Relaxed crystal structures

BaVO(H2PO4)(PO4)·H2O (P21/c), relaxed in r2SCAN+U:
{"group": "P2_1/c", "cell": {"a": 10.875, "b": 6.415, "c": 13.975, "beta": 127.2}, "sites": [["Ba", "4e", 0.2056, 0.1394, 0.0522], ["V", "4e", 0.1856, 0.0162, 0.3175], ["H", "4e", 0.0697, 0.6648, 0.9506], ["H", "4e", 0.1409, 0.6432, 0.086], ["H", "4e", 0.3618, 0.66, 0.4727], ["H", "4e", 0.3806, 0.5832, 0.2264], ["P", "4e", 0.1596, 0.5021, 0.2633], ["P", "4e", 0.462, 0.6182, 0.1146], ["O", "4e", 0.017, 0.0121, 0.3369], ["O", "4e", 0.074, 0.0113, 0.173], ["O", "4e", 0.088, 0.7428, 0.0186], ["O", "4e", 0.2005, 0.179, 0.8503], ["O", "4e", 0.2166, 0.7009, 0.3416], ["O", "4e", 0.2348, 0.0261, 0.7002], ["O", "4e", 0.327, 0.0147, 0.5199], ["O", "4e", 0.3821, 0.0314, 0.3383], ["O", "4e", 0.4382, 0.654, 0.5634], ["O", "4e", 0.4678, 0.6481, 0.2293]]}

VPO4·2H2O (P21/c), relaxed in r2SCAN+U:
{"group": "P2_1/n", "cell": {"a": 5.267, "b": 10.02, "c": 8.588, "beta": 93.27}, "sites": [["V", "4e", 0.4078, 0.3268, 0.2822], ["P", "4e", 0.911, 0.1413, 0.1722], ["O", "4e", 0.1853, 0.1712, 0.2374], ["O", "4e", 0.8609, 0.2029, 0.0095], ["O", "4e", 0.7213, 0.2009, 0.2826], ["O", "4e", 0.8812, 0.988, 0.1646], ["O", "4e", 0.0926, 0.4425, 0.2439], ["O", "4e", 0.4613, 0.3539, 0.0566], ["H", "4e", 0.1457, 0.5373, 0.2439], ["H", "4e", 0.9287, 0.4394, 0.2922], ["H", "4e", 0.331, 0.3429, 0.9706], ["H", "4e", 0.6154, 0.308, 0.0232]]}

Ba(VO)2(PO4)2·4H2O (P-1), relaxed in r2SCAN+U:
{"group": "P-1", "cell": {"a": 6.41, "b": 6.381, "c": 6.724, "alpha": 93.97, "beta": 107.28, "gamma": 92.01}, "sites": [["Ba", "1b", 0, 0, 0.5], ["V", "2i", 0.2785, 0.7701, 0.086], ["P", "2i", 0.7463, 0.747, -0.0053], ["O", "2i", 0.2005, 0.7692, 0.8382], ["O", "2i", 0.9847, 0.7641, 0.1369], ["O", "2i", 0.6058, 0.7828, 0.1437], ["O", "2i", 0.2956, 0.0839, 0.1655], ["O", "2i", 0.3089, 0.4651, 0.1373], ["O", "2i", 0.3675, 0.7954, 0.4662], ["O", "2i", 0.2106, 0.4126, 0.503], ["H", "2i", 0.3087, 0.6621, 0.5026], ["H", "2i", 0.4882, 0.846, 0.591], ["H", "2i", 0.2574, 0.3922, 0.378], ["H", "2i", 0.3267, 0.3724, 0.6219]]}

BaV4O10·4H2O (P-1), relaxed in r2SCAN+U:
{"group": "P-1", "cell": {"a": 6.625, "b": 6.593, "c": 6.787, "alpha": 93.23, "beta": 106.77, "gamma": 91.78}, "sites": [["Ba", "1b", 0, 0, 0.5], ["V", "2i", 0.2791, 0.779, 0.0982], ["V", "2i", 0.7453, 0.7463, 0.996], ["O", "2i", 0.2016, 0.7898, 0.8524], ["O", "2i", -0.0004, 0.7684, 0.1513], ["O", "2i", 0.5899, 0.7889, 0.1565], ["O", "2i", 0.2984, 0.0756, 0.1866], ["O", "2i", 0.3035, 0.4851, 0.1387], ["O", "2i", 0.3611, 0.7905, 0.4788], ["O", "2i", 0.2104, 0.4049, 0.5051], ["H", "2i", 0.3113, 0.6622, 0.5205], ["H", "2i", 0.4813, 0.8437, 0.5948], ["H", "2i", 0.2463, 0.4022, 0.3755], ["H", "2i", 0.3304, 0.3571, 0.6095]]}

V4O9(OH) (Aem2), relaxed in r2SCAN+U:
{"group": "Aem2", "cell": {"a": 11.307, "b": 7.17, "c": 9.099}, "sites": [["V", "4c", 0.1532, 0.25, 0.4526], ["V", "4c", 0.8531, 0.25, 0.455], ["V", "8d", 0.3492, -0.0027, 0.5673], ["O", "4c", 1.0009, 0.25, 0.5127], ["O", "4c", 0.1259, 0.25, 0.2652], ["O", "4c", 0.8661, 0.25, 0.2809], ["O", "4c", 0.3176, 0.25, 0.5151], ["O", "4c", 0.6803, 0.25, 0.5121], ["O", "8d", 0.1812, 0.9986, 0.5067], ["O", "8d", 0.35, -0.0048, 0.7403], ["O", "4b", 0.5, 0, 0.5125], ["H", "4c", 0.0432, 0.25, 0.2322]]}

V4O9(OH) (Aem2), relaxed in HSE06:
{"group": "Aem2", "cell": {"a": 11.31, "b": 7.124, "c": 9.726}, "sites": [["V", "4c", 0.1452, 0.25, 0.4687], ["V", "4c", 0.8469, 0.25, 0.4526], ["V", "8d", 0.3507, 0.9988, 0.5647], ["O", "4c", 1.0083, 0.25, 0.5235], ["O", "4c", 0.1222, 0.25, 0.294], ["O", "4c", 0.874, 0.25, 0.2932], ["O", "4c", 0.3188, 0.25, 0.521], ["O", "4c", 0.6806, 0.25, 0.5083], ["O", "8d", 0.1822, 1.0069, 0.509], ["O", "8d", 0.3531, 0.9905, 0.7239], ["O", "4b", 0.5, 0, 0.5111], ["H", "4c", 0.0392, 0.25, 0.264]]}

V4O9(OH) (Aem2), relaxed in r2SCAN+U:
{"group": "Aem2", "cell": {"a": 11.525, "b": 7.131, "c": 8.727}, "sites": [["V", "4c", 0.1436, 0.25, 0.4687], ["V", "4c", 0.8431, 0.25, 0.4357], ["V", "8d", 0.3514, 0.9991, 0.5601], ["O", "4c", 0.0013, 0.25, 0.5056], ["O", "4c", 0.1308, 0.25, 0.269], ["O", "4c", 0.8626, 0.25, 0.2533], ["O", "4c", 0.3194, 0.25, 0.515], ["O", "4c", 0.6795, 0.25, 0.4968], ["O", "8d", 0.1823, 0.0042, 0.5039], ["O", "8d", 0.3516, 0.9883, 0.7404], ["O", "4b", 0.5, 0, 0.507], ["H", "4c", 0.0517, 0.25, 0.2285]]}

BaV2O5(OH) (Pm), relaxed in r2SCAN+U:
{"group": "Pm", "cell": {"a": 5.181, "b": 5.246, "c": 4.964, "beta": 93.07}, "sites": [["Ba", "1b", 0, 0.5, 0.55], ["V", "1a", 0.0072, 0, 0.0374], ["V", "1b", 0.4949, 0.5, 0.0528], ["O", "1a", 0.1046, 0, 0.4105], ["O", "1b", 0.4914, 0.5, 0.3866], ["O", "2c", 0.2973, 0.253, -0.0575], ["O", "2c", 0.8011, 0.261, -0.0005], ["H", "1a", 0.2898, 0, 0.4493]]}

BaV8O20 (P2), relaxed in r2SCAN+U:
{"group": "P2", "cell": {"a": 11.251, "b": 5.632, "c": 7.172, "beta": 89.97}, "sites": [["Ba", "1a", 0, 0.3767, 0], ["V", "2e", 0.1501, 0.9045, 0.2511], ["V", "2e", 0.8436, 0.8884, 0.2481], ["V", "2e", 0.3496, 0.1082, -0.0002], ["V", "2e", 0.3495, 0.096, 0.4996], ["O", "2e", 1.0029, 0.0034, 0.2519], ["O", "2e", 0.1444, 0.6214, 0.2343], ["O", "2e", 0.8537, 0.605, 0.2316], ["O", "2e", 0.3196, 1.0144, 0.2473], ["O", "2e", 0.6797, 1.0094, 0.2475], ["O", "2e", 0.1763, 0.0214, 1.0036], ["O", "2e", 0.1843, -0.0208, 0.497], ["O", "2e", 0.3518, 0.3864, -0.0016], ["O", "2e", 0.3503, 0.374, 0.5014], ["O", "1c", 0.5, 0.0117, 0], ["O", "1d", 0.5, -0.001, 0.5]]}

VO2·H2O (C2/c), relaxed in r2SCAN+U:
{"group": "C2/c", "cell": {"a": 6.46, "b": 12.839, "c": 6.431, "beta": 87.82}, "sites": [["V", "4e", 0, 0.8294, 0.25], ["V", "4e", 0, 0.2542, 0.25], ["O", "8f", 0.2008, 0.3314, 0.3217], ["O", "8f", 0.9365, 0.1726, 0.4548], ["O", "4e", 0, 0.9916, 0.25], ["O", "4e", 0, 0.6649, 0.25], ["H", "8f", 0.44, 0.5396, 0.3539], ["H", "8f", 0.438, 0.1231, 0.3606]]}

VP2O7 (Pbca), relaxed in r2SCAN+U:
{"group": "Pbca", "cell": {"a": 7.944, "b": 8.117, "c": 8.142}, "sites": [["V", "4a", 0, 0, 0], ["P", "8c", 0.1123, 0.1123, 0.3859], ["O", "4b", 0, 0, 0.5], ["O", "8c", 0.0603, 0.2122, 0.9104], ["O", "8c", 0.0933, 0.0561, 0.2118], ["O", "8c", 0.2063, 0.5855, 0.4419]]}
